Crystal record: Nb5VAl2 (I4/mmm)

Nb5VAl2 was derived from V3Al (P4/mmm; itself a constructed crystal) by replacing 83.3% of the V by Nb in an ordered pattern.

Method
Our DFT code relaxed the cell in r2SCAN, with our DFT code's soft PAW datasets, plane waves to 500 eV, Gaussian smearing of 0.1 eV. A copy was also relaxed with the hybrid HSE06 (our DFT code) and PBEsol (our DFT code).

Computing times, on virtual CPUs of a shared AMD EPYC server
Method | k-points | One run
r2SCAN (our DFT code) | 9×9×9 | 56 s on 1 CPU
PBEsol (our DFT code) | 9×9×9 | 35 s on 1 CPU
r2SCAN+rVV10 (our DFT code) | 9×9×9 | 45 s on 1 CPU
TM (VASP) | 9×9×9 | not given
HSE03 (our DFT code) | 7×7×7 | 41 s on 6 CPUs
HSE06 (our DFT code) | 7×7×7 | 48 s on 6 CPUs
One run is the wall time to compute the 8-atom cell from scratch, at fixed geometry with those k-points, plus any analysis of its bands, orbitals and charges, which differs between methods.

HSE06 tends to make a metal's bands too wide and its moments too large, so a GGA is often nearer to measurement. The density of states is a broadened average over interpolated bands, and can be 20% or more from the value at the Fermi level itself.

Structure
The crystal is tetragonal (I4/mmm). Its primitive cell in extended XYZ format, in Å:
8
Lattice="-3.3415 0 -3.3415 3.3415 0 -3.3415 0 -6.0428 3.3415" pbc="T T T"
Al 0 -3.008 0
Al 0 -3.034 -3.342
V 0 0 0
Nb 0 0 -3.342
Nb 1.671 -1.478 -1.671
Nb -1.671 -1.478 -1.671
Nb 1.671 -4.565 -1.671
Nb -1.671 -4.565 -1.671

Stability
At 0 K, r2SCAN finds no imaginary vibration at the zone centre. Its r2SCAN energy of mixing from V3Al and Nb3Al in the P4/mmm structure is +29 meV/atom.

Properties
Property | Method and value
Formation energy (eV/atom) | r2SCAN gives −0.170, HSE06 gives −0.204, PBEsol gives −0.130
Volume per atom (Å³) | r2SCAN gives 16.87, HSE06 gives 16.73, PBEsol gives 16.49
Bulk modulus (GPa) | HSE06 gives 166, PBEsol gives 167
Density of states within 0.4 eV of E_F (states/eV per atom) | r2SCAN gives 0.70, HSE06 gives 0.52, PBEsol gives 0.74
Shear modulus (GPa) | HSE06 gives 47, PBEsol gives 56

It has no band gap in r2SCAN, and the states at the Fermi level are mainly Nb d. It has none in HSE03 or HSE06 either.